Relaxed point defects in Ni3Ge2 (P-6m2)

Each is one defect in a periodic cell, named by the atoms that it adds and removes. Nearby atoms may have rearranged, and its site needn't be the most stable one. Unless it was free, the lattice is the bulk crystal's, which may come from another functional.

One interstitial H atom (Ge16HNi24), relaxed in r2SCAN with the lattice free:
41
Lattice="7.747 0.0017 0 3.8722 -6.7781 0 0 0 -9.7959" pbc="T T T"
Ge 7.768 -4.511 -9.775
Ni 9.704 -5.641 -9.739
Ni 5.829 -3.401 -8.567
Ni 1.944 -3.274 -8.596
Ni 0.057 -0.042 -8.577
Ni 3.853 -0.016 -8.578
Ge 9.704 -6.094 -7.367
Ge 5.818 -5.654 -7.367
H 10.096 -4.16 -7.367
Ge 3.956 -2.202 -7.367
Ge 7.741 -2.244 -7.367
Ni 5.829 -3.401 -6.167
Ni 0.057 -0.042 -6.157
Ni 3.853 -0.016 -6.156
Ni 1.944 -3.274 -6.138
Ni 9.704 -5.641 -4.996
Ge 7.768 -4.511 -4.959
Ni 5.826 -5.644 -4.906
Ge 3.888 -4.507 -4.908
Ni 3.905 -2.252 -4.913
Ni 7.756 -2.26 -4.89
Ge 1.955 -1.117 -4.889
Ge 5.832 -1.114 -4.763
Ni 3.878 -6.762 -3.669
Ni 7.777 -6.767 -3.67
Ni 1.96 -3.414 -3.674
Ni 5.826 -3.403 -3.671
Ge 5.832 -5.633 -2.469
Ge 9.697 -5.621 -2.469
Ge 3.878 -2.268 -2.469
Ge 7.781 -2.276 -2.469
Ni 3.878 -6.762 -1.269
Ni 7.777 -6.767 -1.269
Ni 1.96 -3.414 -1.265
Ni 5.826 -3.403 -1.268
Ge 5.832 -1.114 -0.176
Ni 5.826 -5.644 -0.032
Ge 3.888 -4.507 -0.031
Ni 3.905 -2.252 -0.026
Ni 7.756 -2.26 -0.049
Ge 1.955 -1.117 -0.05
